Relaxed structures from a DFT study of the Si vacancy at the threading edge (a-type) dislocation in SiC (P63mc)

They can include metastable forms and reference structures, such as a clean host or a free molecule. Learned potentials proposed many of the starting structures, and made any amorphous part.

The defect in the perfect supercell (C240Si239, charge +1, net moment 1 μB), relaxed in r2SCAN:
479
Lattice="15.3883 -15.992 0 15.3883 15.992 0 0 0 10.0766" pbc="T T T"
Si 13.846 -13.324 0.005
Si 12.311 -10.664 -0.001
Si 15.399 -10.675 0
Si 18.455 -10.675 0
Si 10.771 -7.997 -0.001
Si 13.854 -8.005 -0.001
Si 16.927 -8.002 0
Si 20 -8.005 -0.001
Si 9.23 -5.329 -0.001
Si 12.311 -5.335 -0.001
Si 15.388 -5.335 0
Si 18.466 -5.335 0
Si 21.543 -5.335 -0.001
Si 24.623 -5.329 -0.001
Si 7.689 -2.662 0
Si 10.769 -2.667 -0.001
Si 13.848 -2.668 -0.001
Si 16.927 -2.668 0
Si 20.006 -2.668 -0.001
Si 23.085 -2.667 -0.001
Si 26.165 -2.663 0
Si 4.61 -2.648 0
Si 6.139 -0.002 0
Si 12.306 -0.001 -0.001
Si 15.387 -0.002 -0.001
Si 18.467 -0.002 -0.001
Si 21.548 -0.002 -0.001
Si 27.715 -0.002 0
Si 4.62 2.668 0.004
Si 7.692 2.667 -0.001
Si 16.927 2.664 -0.001
Si 20.006 2.664 -0.001
Si 23.084 2.665 -0.001
Si 26.162 2.667 -0.001
Si 6.155 5.328 -0.001
Si 7.695 7.995 -0.001
Si 15.391 10.665 -0.001
Si 18.463 10.665 -0.001
Si 13.855 13.344 0
Si 16.927 13.325 0.004
Si 16.928 -13.328 0.052
Si -0.003 0 0.052
Si 3.078 0.002 0.052
C 13.849 -13.326 1.887
C 16.927 -13.338 1.905
C 12.31 -10.663 1.887
C 15.39 -10.673 1.887
C 18.464 -10.673 1.886
C 7.691 -7.993 1.888
C 10.77 -7.996 1.888
C 13.85 -8.004 1.888
C 16.927 -8.005 1.889
C 20.004 -8.004 1.888
C 6.149 -5.324 1.887
C 9.229 -5.329 1.888
C 12.309 -5.334 1.888
C 15.388 -5.336 1.889
C 18.466 -5.336 1.889
C 21.545 -5.334 1.888
C 24.625 -5.329 1.888
C 4.607 -2.656 1.886
C 7.687 -2.661 1.889
C 10.767 -2.666 1.888
C 13.847 -2.668 1.889
C 16.927 -2.669 1.889
C 20.006 -2.668 1.889
C 23.087 -2.666 1.888
C 26.167 -2.661 1.889
C 0.011 0.008 1.904
C 3.067 0.008 1.905
C 6.144 0.005 1.886
C 9.225 0.001 1.888
C 12.307 -0.001 1.888
C 15.387 -0.002 1.888
C 18.467 -0.002 1.888
C 21.547 -0.001 1.888
C 24.629 0.001 1.888
C 27.71 0.004 1.886
C 4.617 2.666 1.887
C 7.693 2.667 1.887
C 10.77 2.666 1.888
C 13.849 2.664 1.888
C 16.927 2.664 1.888
C 20.006 2.664 1.888
C 23.084 2.665 1.888
C 26.161 2.666 1.887
C 6.156 5.329 1.887
C 9.234 5.332 1.887
C 12.311 5.332 1.887
C 15.388 5.331 1.887
C 18.466 5.331 1.887
C 21.543 5.332 1.887
C 24.62 5.332 1.887
C 7.696 7.996 1.888
C 10.775 7.999 1.888
C 13.851 7.998 1.887
C 16.927 7.997 1.887
C 20.003 7.998 1.887
C 12.316 10.668 1.887
C 15.39 10.664 1.887
C 18.464 10.664 1.887
C 13.859 13.336 1.886
C 16.927 13.328 1.887
Si 15.378 -14.208 2.529
Si 13.845 -11.548 2.52
Si 16.927 -11.546 2.525
Si 9.23 -8.882 2.519
Si 12.308 -8.884 2.519
Si 15.388 -8.889 2.52
Si 18.466 -8.889 2.52
Si 21.546 -8.884 2.519
Si 7.69 -6.216 2.519
Si 10.769 -6.219 2.519
Si 13.849 -6.223 2.52
Si 16.927 -6.223 2.52
Si 20.005 -6.223 2.52
Si 23.085 -6.219 2.519
Si 6.15 -3.55 2.52
Si 9.229 -3.552 2.52
Si 12.309 -3.556 2.52
Si 15.387 -3.557 2.52
Si 18.466 -3.557 2.52
Si 21.545 -3.556 2.52
Si 24.625 -3.552 2.52
Si 1.539 -0.899 2.529
Si 4.619 -0.889 2.525
Si 7.69 -0.886 2.52
Si 10.768 -0.889 2.519
Si 13.848 -0.89 2.519
Si 16.927 -0.891 2.519
Si 20.006 -0.89 2.519
Si 23.086 -0.889 2.519
Si 26.164 -0.886 2.52
Si 29.235 -0.889 2.525
Si 3.088 1.784 2.529
Si 6.159 1.781 2.52
Si 9.234 1.778 2.519
Si 12.31 1.776 2.519
Si 15.388 1.775 2.519
Si 18.466 1.775 2.519
Si 21.544 1.776 2.519
Si 24.62 1.778 2.519
Si 27.695 1.781 2.52
Si 4.621 4.444 2.52
Si 7.698 4.444 2.519
Si 10.774 4.443 2.519
Si 13.85 4.441 2.519
Si 16.927 4.441 2.519
Si 20.004 4.441 2.519
Si 23.081 4.443 2.519
Si 26.157 4.444 2.519
Si 9.236 7.11 2.519
Si 12.312 7.108 2.519
Si 15.389 7.107 2.519
Si 18.465 7.107 2.518
Si 21.542 7.108 2.519
Si 10.776 9.776 2.519
Si 13.851 9.773 2.519
Si 16.927 9.771 2.519
Si 20.003 9.773 2.519
Si 12.315 12.441 2.52
Si 15.389 12.435 2.52
Si 18.465 12.435 2.52
C 15.384 -14.212 4.403
C 13.848 -11.551 4.412
C 16.927 -11.563 4.418
C 9.229 -8.882 4.414
C 12.308 -8.886 4.414
C 15.388 -8.897 4.416
C 18.465 -8.897 4.416
C 21.546 -8.886 4.414
C 7.687 -6.214 4.414
C 10.767 -6.219 4.414
C 13.848 -6.226 4.415
C 16.927 -6.228 4.415
C 20.006 -6.226 4.415
C 23.087 -6.218 4.414
C 9.225 -3.55 4.415
C 12.306 -3.556 4.415
C 15.387 -3.559 4.415
C 18.467 -3.559 4.415
C 21.547 -3.556 4.415
C 24.629 -3.55 4.415
C 6.144 -3.545 4.416
C 1.539 -0.892 4.403
C 4.604 -0.88 4.418
C 7.682 -0.883 4.416
C 10.764 -0.888 4.415
C 13.846 -0.891 4.414
C 16.927 -0.892 4.414
C 20.008 -0.891 4.414
C 23.09 -0.888 4.415
C 26.172 -0.883 4.416
C 29.251 -0.88 4.418
C 3.082 1.781 4.403
C 6.154 1.78 4.412
C 9.23 1.778 4.413
C 12.309 1.776 4.414
C 15.388 1.775 4.414
C 18.466 1.775 4.414
C 21.545 1.776 4.414
C 24.623 1.778 4.413
C 27.7 1.779 4.412
C 4.618 4.441 4.412
C 7.695 4.443 4.413
C 10.772 4.443 4.413
C 13.85 4.442 4.413
C 16.927 4.441 4.413
C 20.005 4.442 4.413
C 23.082 4.443 4.413
C 26.159 4.443 4.413
C 9.236 7.11 4.414
C 12.313 7.109 4.413
C 15.389 7.108 4.413
C 18.465 7.108 4.413
C 21.541 7.109 4.413
C 10.778 9.778 4.414
C 13.853 9.775 4.413
C 16.927 9.774 4.412
C 20.002 9.775 4.413
C 12.322 12.447 4.416
C 15.391 12.44 4.412
C 18.463 12.44 4.412
Si 13.845 -13.324 5.032
Si 16.927 -13.347 5.021
Si 12.307 -10.661 5.037
Si 15.389 -10.674 5.039
Si 18.465 -10.674 5.039
Si 7.689 -7.993 5.037
Si 10.768 -7.995 5.037
Si 13.849 -8.003 5.038
Si 16.927 -8.004 5.039
Si 20.005 -8.003 5.038
Si 6.148 -5.325 5.038
Si 9.228 -5.328 5.038
Si 12.308 -5.334 5.038
Si 15.388 -5.336 5.038
Si 18.466 -5.336 5.038
Si 21.546 -5.334 5.038
Si 24.626 -5.328 5.038
Si 4.605 -2.657 5.039
Si 7.686 -2.661 5.038
Si 10.767 -2.665 5.038
Si 13.847 -2.668 5.038
Si 16.927 -2.669 5.038
Si 20.006 -2.668 5.038
Si 23.087 -2.666 5.038
Si 26.168 -2.661 5.038
Si 0.019 0.012 5.021
Si 3.059 0.012 5.021
Si 6.144 0.006 5.039
Si 9.226 0.002 5.038
Si 12.307 -0.001 5.038
Si 15.387 -0.002 5.038
Si 18.467 -0.002 5.038
Si 21.547 -0.001 5.038
Si 24.628 0.002 5.038
Si 27.71 0.006 5.039
Si 4.62 2.668 5.032
Si 7.696 2.668 5.036
Si 10.772 2.666 5.037
Si 13.849 2.664 5.037
Si 16.927 2.663 5.037
Si 20.005 2.664 5.037
Si 23.082 2.666 5.037
Si 26.158 2.668 5.036
Si 6.159 5.331 5.037
Si 9.236 5.333 5.037
Si 12.312 5.331 5.037
Si 15.389 5.33 5.037
Si 18.465 5.329 5.037
Si 21.542 5.331 5.037
Si 24.618 5.333 5.037
Si 7.698 7.997 5.037
Si 10.776 7.999 5.037
Si 13.851 7.996 5.037
Si 16.927 7.995 5.037
Si 20.003 7.996 5.037
Si 12.317 10.667 5.038
Si 15.39 10.661 5.036
Si 18.464 10.661 5.036
Si 13.86 13.335 5.039
Si 16.927 13.324 5.032
C 16.927 -13.537 6.924
C 13.851 -13.327 6.921
C 12.313 -10.667 6.925
C 15.408 -10.714 6.929
C 18.446 -10.714 6.929
C 7.689 -7.989 6.926
C 10.77 -7.997 6.926
C 13.856 -8.016 6.928
C 16.927 -8.015 6.928
C 19.998 -8.017 6.928
C 6.141 -5.312 6.927
C 9.226 -5.327 6.927
C 12.31 -5.338 6.927
C 15.388 -5.34 6.927
C 18.466 -5.34 6.927
C 21.544 -5.338 6.927
C 24.628 -5.327 6.927
C 7.678 -2.656 6.927
C 10.764 -2.666 6.927
C 13.847 -2.669 6.927
C 16.927 -2.67 6.927
C 20.008 -2.669 6.927
C 23.09 -2.666 6.927
C 26.176 -2.656 6.927
C 4.58 -2.62 6.929
C 6.099 0.01 6.929
C 9.211 0.002 6.927
C 12.302 -0.001 6.927
C 15.386 -0.003 6.927
C 18.468 -0.003 6.927
C 21.552 -0.001 6.927
C 24.643 0.002 6.927
C 27.755 0.009 6.928
C 0.182 0.106 6.924
C 2.895 0.107 6.924
C 4.615 2.665 6.92
C 7.688 2.666 6.925
C 10.768 2.665 6.926
C 13.848 2.664 6.926
C 16.927 2.664 6.926
C 20.006 2.664 6.926
C 23.086 2.665 6.926
C 26.166 2.666 6.925
C 6.153 5.325 6.925
C 9.232 5.332 6.926
C 12.311 5.332 6.926
C 15.388 5.332 6.926
C 18.466 5.332 6.926
C 21.544 5.332 6.926
C 24.622 5.332 6.926
C 7.695 7.995 6.926
C 10.777 8.003 6.926
C 13.851 8 6.926
C 16.927 8 6.926
C 20.003 8 6.926
C 12.324 10.68 6.927
C 15.392 10.669 6.925
C 18.462 10.669 6.925
C 16.927 13.33 6.92
C 13.885 13.372 6.928
C 1.539 0.889 7.109
Si 15.412 -12.513 7.546
Si 18.442 -12.513 7.546
Si 3.024 -1.717 7.546
Si 4.54 0.906 7.546
Si 29.314 0.906 7.545
Si 15.441 14.275 7.545
Si 12.312 -12.439 7.555
Si 10.772 -9.773 7.556
Si 13.859 -9.799 7.556
Si 16.927 -9.795 7.555
Si 19.994 -9.799 7.556
Si 9.23 -7.105 7.557
Si 12.313 -7.117 7.557
Si 15.39 -7.118 7.558
Si 18.464 -7.118 7.558
Si 21.541 -7.117 7.557
Si 4.599 -4.418 7.555
Si 7.687 -4.435 7.557
Si 10.769 -4.444 7.558
Si 13.849 -4.447 7.558
Si 16.927 -4.448 7.558
Si 20.005 -4.447 7.558
Si 23.085 -4.444 7.558
Si 26.167 -4.435 7.557
Si 6.136 -1.765 7.555
Si 9.224 -1.776 7.557
Si 12.307 -1.779 7.558
Si 15.387 -1.78 7.558
Si 18.467 -1.78 7.558
Si 21.547 -1.779 7.558
Si 24.63 -1.776 7.557
Si 27.718 -1.765 7.555
Si 7.666 0.893 7.555
Si 10.761 0.889 7.557
Si 13.846 0.887 7.557
Si 16.927 0.886 7.557
Si 20.008 0.887 7.557
Si 23.093 0.889 7.557
Si 26.188 0.892 7.555
Si 6.153 3.553 7.555
Si 9.232 3.554 7.556
Si 12.31 3.554 7.557
Si 15.388 3.553 7.557
Si 18.466 3.553 7.557
Si 21.544 3.554 7.557
Si 24.622 3.554 7.556
Si 7.694 6.219 7.557
Si 10.774 6.223 7.557
Si 13.85 6.221 7.557
Si 16.927 6.22 7.557
Si 20.004 6.221 7.557
Si 23.08 6.223 7.557
Si 9.236 8.887 7.557
Si 12.317 8.894 7.557
Si 15.389 8.888 7.556
Si 18.465 8.888 7.556
Si 21.537 8.894 7.557
Si 13.867 11.574 7.555
Si 16.927 11.554 7.555
C 15.405 -12.488 9.447
C 18.449 -12.488 9.447
C 3.043 -1.736 9.446
C 4.565 0.899 9.446
C 29.288 0.899 9.446
C 16.927 11.56 9.45
C 15.423 14.256 9.446
C 12.317 -12.442 9.45
C 10.775 -9.775 9.451
C 13.86 -9.794 9.451
C 16.927 -9.788 9.451
C 19.994 -9.794 9.451
C 9.232 -7.106 9.452
C 12.314 -7.116 9.452
C 15.39 -7.117 9.452
C 18.464 -7.117 9.452
C 21.54 -7.116 9.452
C 4.603 -4.421 9.45
C 7.689 -4.437 9.452
C 10.77 -4.445 9.452
C 13.849 -4.447 9.453
C 16.927 -4.448 9.453
C 20.005 -4.447 9.453
C 23.084 -4.445 9.452
C 26.165 -4.437 9.452
C 6.143 -1.769 9.45
C 9.226 -1.776 9.452
C 12.307 -1.779 9.452
C 15.387 -1.78 9.453
C 18.467 -1.78 9.452
C 21.547 -1.779 9.452
C 24.628 -1.776 9.452
C 27.711 -1.769 9.45
C 7.671 0.89 9.451
C 10.761 0.888 9.452
C 13.845 0.887 9.452
C 16.927 0.887 9.452
C 20.009 0.887 9.452
C 23.093 0.888 9.452
C 26.183 0.89 9.451
C 6.149 3.55 9.45
C 9.229 3.554 9.451
C 12.308 3.554 9.452
C 15.387 3.554 9.452
C 18.467 3.554 9.452
C 21.546 3.554 9.452
C 24.626 3.554 9.451
C 7.691 6.217 9.451
C 10.772 6.222 9.451
C 13.85 6.222 9.451
C 16.927 6.222 9.451
C 20.005 6.222 9.451
C 23.082 6.223 9.451
C 9.234 8.886 9.452
C 12.315 8.894 9.451
C 15.389 8.891 9.451
C 18.465 8.891 9.451
C 21.539 8.894 9.451
C 13.862 11.571 9.45
Si 7.691 -7.991 10.075
Si 6.15 -5.321 10.075
Si 9.223 -0.001 10.075
Si 24.631 -0.001 10.075
Si 10.77 2.665 10.075
Si 13.848 2.664 10.075
Si 9.233 5.332 10.075
Si 12.311 5.332 10.075
Si 15.388 5.331 10.075
Si 18.466 5.331 10.075
Si 21.543 5.332 10.075
Si 24.621 5.332 10.075
Si 10.774 8 10.075
Si 13.851 7.999 10.075
Si 16.927 7.998 10.075
Si 20.003 7.999 10.075
Si 12.316 10.671 10.075

The defect in the perfect supercell (C240Si239, charge +1, net moment 1 μB), relaxed in r2SCAN:
479
Lattice="15.3883 -15.992 0 15.3883 15.992 0 0 0 10.0766" pbc="T T T"
Si 7.696 -7.999 0.001
Si 6.156 -5.337 0.006
Si 9.232 -5.33 0
Si 24.622 -5.33 0.001
Si 4.617 -2.679 0.015
Si 7.689 -2.667 0.005
Si 10.767 -2.663 0
Si 23.087 -2.663 0
Si 26.165 -2.667 0.005
Si 6.144 -0.007 0.008
Si 9.223 -0.001 0.002
Si 12.304 0.001 0
Si 21.55 0.001 -0.001
Si 24.631 -0.001 0.002
Si 27.71 -0.007 0.008
Si 10.763 2.664 -0.001
Si 13.845 2.664 0
Si 16.927 2.663 0
Si 20.009 2.664 0
Si 23.091 2.664 -0.001
Si 12.306 5.327 0.001
Si 15.387 5.326 0.002
Si 18.468 5.326 0.002
Si 21.548 5.327 0
Si 10.769 7.993 0.001
Si 13.847 7.989 0.004
Si 16.927 7.987 0.005
Si 20.007 7.989 0.004
Si 15.387 10.649 0.009
Si 18.467 10.649 0.009
Si 12.31 10.655 0.006
Si 13.849 13.312 0.015
Si 16.927 13.304 0.018
C 16.927 -13.352 1.824
C 13.867 -13.325 1.882
C 12.317 -10.659 1.88
C 15.391 -10.663 1.862
C 18.464 -10.663 1.862
C 7.696 -7.997 1.889
C 10.773 -7.994 1.884
C 13.85 -7.992 1.877
C 16.927 -7.989 1.872
C 20.004 -7.992 1.877
C 23.081 -7.994 1.884
C 6.153 -5.332 1.895
C 9.23 -5.329 1.889
C 12.309 -5.327 1.884
C 15.387 -5.325 1.881
C 18.467 -5.325 1.881
C 21.546 -5.327 1.884
C 24.624 -5.329 1.889
C 4.611 -2.666 1.906
C 7.687 -2.664 1.894
C 10.765 -2.663 1.889
C 13.846 -2.662 1.886
C 16.927 -2.661 1.885
C 20.009 -2.661 1.886
C 23.089 -2.663 1.889
C 26.168 -2.664 1.894
C 0.017 -0.001 1.883
C 3.06 -0.001 1.883
C 6.137 -0.002 1.899
C 9.22 0 1.891
C 12.302 0.001 1.889
C 15.385 0.002 1.888
C 18.469 0.002 1.887
C 21.552 0.001 1.889
C 24.635 0 1.891
C 27.717 -0.002 1.899
C 4.599 2.667 1.882
C 7.681 2.666 1.887
C 10.762 2.665 1.888
C 13.844 2.664 1.889
C 16.927 2.664 1.889
C 20.01 2.664 1.889
C 23.092 2.665 1.888
C 26.173 2.666 1.887
C 6.149 5.333 1.88
C 9.227 5.331 1.886
C 12.306 5.328 1.889
C 15.386 5.327 1.89
C 18.468 5.327 1.89
C 21.548 5.328 1.889
C 24.628 5.331 1.886
C 10.77 7.995 1.889
C 13.848 7.992 1.892
C 16.927 7.99 1.893
C 20.006 7.992 1.892
C 12.312 10.66 1.895
C 15.388 10.654 1.897
C 18.466 10.654 1.897
C 13.855 13.326 1.906
C 16.927 13.316 1.903
Si 15.402 -14.222 2.503
Si 16.927 -11.557 2.463
Si 13.851 -11.546 2.504
Si 9.234 -8.884 2.518
Si 12.311 -8.88 2.511
Si 15.389 -8.875 2.498
Si 18.465 -8.875 2.498
Si 21.543 -8.88 2.511
Si 7.693 -6.22 2.522
Si 10.77 -6.216 2.517
Si 13.848 -6.211 2.511
Si 16.927 -6.208 2.509
Si 20.006 -6.211 2.511
Si 23.084 -6.216 2.517
Si 6.152 -3.556 2.529
Si 9.228 -3.552 2.522
Si 24.626 -3.552 2.522
Si 12.307 -3.549 2.518
Si 15.387 -3.546 2.515
Si 18.468 -3.546 2.515
Si 21.547 -3.549 2.518
Si 1.539 -0.901 2.527
Si 4.598 -0.888 2.536
Si 7.683 -0.889 2.527
Si 10.763 -0.886 2.521
Si 13.845 -0.884 2.518
Si 16.927 -0.884 2.518
Si 20.009 -0.884 2.518
Si 23.091 -0.886 2.521
Si 26.172 -0.889 2.527
Si 29.257 -0.888 2.536
Si 3.064 1.77 2.503
Si 6.146 1.776 2.516
Si 9.224 1.777 2.52
Si 12.305 1.778 2.52
Si 15.386 1.778 2.519
Si 18.468 1.778 2.519
Si 21.55 1.778 2.52
Si 24.63 1.777 2.52
Si 27.708 1.776 2.516
Si 4.614 4.446 2.504
Si 7.69 4.444 2.515
Si 10.767 4.442 2.519
Si 13.847 4.44 2.521
Si 16.927 4.44 2.521
Si 20.008 4.44 2.521
Si 23.087 4.442 2.519
Si 26.164 4.443 2.515
Si 9.231 7.108 2.518
Si 12.309 7.105 2.521
Si 15.387 7.102 2.523
Si 18.467 7.102 2.523
Si 21.546 7.105 2.521
Si 10.773 9.772 2.522
Si 13.849 9.766 2.526
Si 16.927 9.764 2.527
Si 20.005 9.766 2.526
Si 12.314 12.436 2.529
Si 15.389 12.427 2.532
Si 18.465 12.427 2.532
C 15.412 -14.205 4.44
C 13.857 -11.545 4.401
C 16.927 -11.523 4.38
C 9.235 -8.884 4.412
C 12.313 -8.88 4.407
C 15.388 -8.87 4.393
C 18.466 -8.87 4.393
C 21.541 -8.88 4.407
C 7.691 -6.218 4.417
C 10.769 -6.215 4.412
C 13.848 -6.211 4.406
C 16.927 -6.207 4.403
C 20.006 -6.211 4.406
C 23.085 -6.215 4.412
C 6.145 -3.55 4.423
C 9.224 -3.55 4.417
C 12.305 -3.548 4.412
C 15.386 -3.546 4.41
C 18.468 -3.546 4.41
C 21.549 -3.548 4.412
C 24.63 -3.55 4.417
C 1.539 -0.901 4.42
C 7.671 -0.883 4.423
C 10.758 -0.884 4.416
C 13.843 -0.883 4.413
C 16.927 -0.883 4.412
C 20.011 -0.883 4.413
C 23.096 -0.884 4.416
C 26.183 -0.883 4.423
C 3.054 1.787 4.44
C 6.137 1.78 4.412
C 9.219 1.779 4.415
C 12.302 1.779 4.415
C 15.385 1.779 4.414
C 18.469 1.779 4.414
C 21.552 1.779 4.415
C 24.636 1.779 4.415
C 27.717 1.78 4.412
C 4.609 4.447 4.401
C 7.686 4.444 4.41
C 10.765 4.442 4.414
C 13.845 4.441 4.415
C 16.927 4.441 4.416
C 20.009 4.441 4.415
C 23.089 4.442 4.414
C 26.168 4.444 4.41
C 9.23 7.108 4.412
C 12.308 7.105 4.416
C 15.387 7.104 4.418
C 18.467 7.104 4.418
C 21.546 7.105 4.416
C 10.774 9.774 4.417
C 13.85 9.768 4.42
C 16.927 9.766 4.421
C 20.005 9.768 4.42
C 12.321 12.442 4.423
C 15.391 12.429 4.425
C 18.463 12.429 4.425
C 4.575 -0.873 4.45
C 29.279 -0.873 4.451
Si 13.857 -13.32 5.025
Si 16.927 -13.269 4.983
Si 12.312 -10.655 5.027
Si 15.382 -10.635 5.004
Si 18.472 -10.635 5.004
Si 7.694 -7.996 5.039
Si 10.77 -7.992 5.034
Si 13.847 -7.984 5.025
Si 16.927 -7.979 5.02
Si 20.008 -7.984 5.025
Si 6.151 -5.332 5.043
Si 9.228 -5.328 5.039
Si 12.306 -5.323 5.034
Si 15.386 -5.319 5.03
Si 18.468 -5.319 5.03
Si 21.548 -5.323 5.034
Si 24.626 -5.328 5.039
Si 7.683 -2.663 5.044
Si 10.764 -2.661 5.039
Si 13.845 -2.659 5.035
Si 16.927 -2.658 5.034
Si 20.009 -2.659 5.035
Si 23.091 -2.661 5.039
Si 26.171 -2.663 5.045
Si 6.128 0.003 5.049
Si 9.216 0.002 5.041
Si 12.301 0.003 5.038
Si 15.385 0.004 5.037
Si 18.469 0.004 5.037
Si 21.553 0.003 5.038
Si 24.638 0.002 5.041
Si 27.726 0.003 5.049
Si 4.609 2.672 5.025
Si 7.682 2.667 5.034
Si 10.763 2.666 5.038
Si 13.845 2.665 5.038
Si 16.927 2.665 5.038
Si 20.01 2.665 5.038
Si 23.092 2.666 5.038
Si 26.173 2.667 5.034
Si 6.154 5.337 5.027
Si 9.229 5.332 5.035
Si 12.307 5.329 5.039
Si 15.387 5.327 5.04
Si 18.467 5.327 5.04
Si 21.547 5.329 5.039
Si 24.625 5.332 5.035
Si 7.696 8 5.034
Si 10.772 7.996 5.039
Si 13.848 7.99 5.042
Si 16.927 7.988 5.043
Si 20.006 7.99 5.042
Si 12.315 10.66 5.043
Si 15.389 10.65 5.046
Si 18.466 10.65 5.046
Si 16.927 13.309 5.05
Si 4.603 -2.667 5.051
Si 0.056 0.005 5.097
Si 3.022 0.005 5.097
Si 13.862 13.325 5.051
C 13.908 -13.332 6.91
C 12.324 -10.662 6.918
C 15.402 -10.633 6.894
C 18.452 -10.633 6.894
C 7.696 -7.998 6.927
C 10.774 -7.995 6.923
C 13.852 -7.987 6.915
C 16.927 -7.975 6.909
C 20.002 -7.987 6.915
C 23.08 -7.995 6.923
C 6.152 -5.332 6.932
C 9.229 -5.328 6.928
C 12.308 -5.325 6.923
C 15.386 -5.32 6.919
C 18.468 -5.32 6.919
C 21.546 -5.325 6.923
C 24.625 -5.328 6.928
C 4.602 -2.666 6.937
C 7.679 -2.66 6.933
C 10.762 -2.661 6.928
C 13.844 -2.659 6.924
C 16.927 -2.659 6.923
C 20.01 -2.659 6.924
C 23.092 -2.661 6.928
C 26.175 -2.66 6.933
C 6.088 0.006 6.937
C 9.203 0.003 6.93
C 12.297 0.003 6.927
C 15.384 0.003 6.926
C 18.47 0.003 6.926
C 21.557 0.003 6.927
C 24.651 0.003 6.93
C 27.766 0.006 6.937
C 4.558 2.66 6.91
C 7.663 2.664 6.925
C 10.755 2.664 6.927
C 13.842 2.664 6.927
C 16.927 2.664 6.927
C 20.012 2.664 6.927
C 23.099 2.664 6.927
C 26.192 2.664 6.925
C 6.142 5.33 6.918
C 9.223 5.329 6.924
C 12.304 5.327 6.927
C 15.386 5.326 6.929
C 18.468 5.326 6.929
C 21.55 5.327 6.927
C 24.631 5.329 6.924
C 10.77 7.994 6.927
C 13.847 7.989 6.93
C 16.927 7.988 6.932
C 20.007 7.989 6.93
C 15.388 10.649 6.935
C 18.467 10.649 6.935
C 12.314 10.66 6.932
C 13.864 13.326 6.937
C 16.927 13.298 6.937
C 0.185 0.026 7.027
C 2.892 0.027 7.027
Si 15.388 -12.377 7.522
Si 18.465 -12.377 7.523
Si 13.845 -9.757 7.546
Si 20.01 -9.757 7.546
Si 16.927 -9.735 7.539
Si 15.386 -7.091 7.547
Si 18.468 -7.091 7.547
Si 12.334 -12.433 7.557
Si 10.775 -9.771 7.553
Si 9.232 -7.106 7.557
Si 12.308 -7.1 7.552
Si 21.546 -7.1 7.552
Si 4.611 -4.45 7.567
Si 7.688 -4.441 7.562
Si 10.766 -4.438 7.557
Si 13.846 -4.434 7.553
Si 16.927 -4.432 7.552
Si 20.009 -4.434 7.553
Si 23.088 -4.438 7.557
Si 26.166 -4.441 7.562
Si 3.055 -1.803 7.583
Si 6.135 -1.778 7.567
Si 9.22 -1.775 7.561
Si 12.303 -1.773 7.557
Si 15.386 -1.772 7.556
Si 18.469 -1.772 7.556
Si 21.551 -1.773 7.557
Si 24.634 -1.775 7.561
Si 27.719 -1.778 7.567
Si 4.527 0.885 7.581
Si 7.656 0.887 7.563
Si 10.754 0.889 7.559
Si 13.842 0.889 7.558
Si 16.927 0.889 7.557
Si 20.012 0.889 7.558
Si 23.1 0.889 7.559
Si 26.198 0.887 7.563
Si 29.327 0.885 7.581
Si 6.132 3.559 7.557
Si 9.217 3.553 7.557
Si 12.302 3.551 7.558
Si 15.385 3.55 7.559
Si 18.469 3.55 7.559
Si 21.553 3.551 7.558
Si 24.637 3.553 7.557
Si 7.691 6.221 7.553
Si 10.767 6.217 7.558
Si 13.846 6.213 7.56
Si 16.927 6.211 7.561
Si 20.008 6.213 7.56
Si 23.087 6.217 7.558
Si 9.234 8.886 7.557
Si 12.311 8.88 7.561
Si 15.387 8.872 7.564
Si 18.467 8.872 7.564
Si 21.544 8.88 7.561
Si 13.855 11.542 7.567
Si 16.927 11.526 7.568
Si 15.411 14.189 7.583
C 1.539 0.46 7.71
C 1.539 0.791 9.258
C 12.329 -12.44 9.447
C 15.409 -12.445 9.401
C 18.445 -12.445 9.401
C 10.78 -9.774 9.447
C 13.857 -9.772 9.437
C 16.927 -9.761 9.429
C 19.997 -9.772 9.437
C 12.312 -7.105 9.446
C 15.388 -7.1 9.441
C 18.466 -7.1 9.441
C 21.542 -7.105 9.446
C 13.847 -4.438 9.448
C 16.927 -4.437 9.446
C 20.007 -4.438 9.448
C 18.468 -1.775 9.45
C 6.137 3.552 9.447
C 7.686 6.218 9.447
C 9.234 -7.108 9.452
C 4.616 -4.451 9.462
C 7.691 -4.443 9.457
C 10.769 -4.441 9.452
C 23.085 -4.441 9.452
C 26.163 -4.443 9.457
C 3.078 -1.806 9.469
C 6.146 -1.78 9.461
C 9.225 -1.777 9.455
C 12.305 -1.775 9.452
C 15.386 -1.775 9.45
C 21.549 -1.775 9.452
C 24.63 -1.777 9.455
C 27.708 -1.78 9.461
C 4.6 0.883 9.463
C 7.677 0.886 9.457
C 10.76 0.887 9.454
C 13.843 0.887 9.452
C 16.927 0.887 9.452
C 20.011 0.887 9.452
C 23.094 0.887 9.453
C 26.178 0.886 9.457
C 29.254 0.883 9.463
C 15.385 3.55 9.454
C 18.469 3.55 9.454
C 9.219 3.552 9.451
C 12.302 3.551 9.453
C 21.552 3.55 9.453
C 24.635 3.551 9.451
C 10.766 6.216 9.452
C 13.846 6.213 9.455
C 16.927 6.212 9.455
C 20.008 6.213 9.455
C 23.089 6.216 9.452
C 9.231 8.884 9.452
C 12.309 8.88 9.456
C 15.387 8.875 9.458
C 18.467 8.875 9.458
C 21.545 8.88 9.456
C 13.85 11.541 9.463
C 16.927 11.535 9.463
C 15.388 14.186 9.469
Si 16.927 -13.384 9.975
Si 13.86 -13.337 10.064
Si 12.317 -10.659 10.069
Si 15.398 -10.653 10.05
Si 18.456 -10.653 10.05
Si 10.773 -7.994 10.072
Si 13.851 -7.988 10.066
Si 16.927 -7.98 10.062
Si 20.003 -7.988 10.066
Si 23.081 -7.994 10.072
Si 12.309 -5.326 10.072
Si 15.387 -5.321 10.069
Si 18.467 -5.321 10.069
Si 21.545 -5.326 10.072
Si 13.846 -2.66 10.074
Si 16.927 -2.659 10.073
Si 20.008 -2.66 10.074
Si 3.071 -0.031 10.06
Si 15.386 0.002 10.075
Si 18.468 0.002 10.075
Si 4.606 2.655 10.064
Si 7.684 2.663 10.075
Si 26.17 2.663 10.075
Si 6.149 5.333 10.069
Si 9.227 5.33 10.074
Si 24.627 5.33 10.074
Si 15.395 15.961 10.06
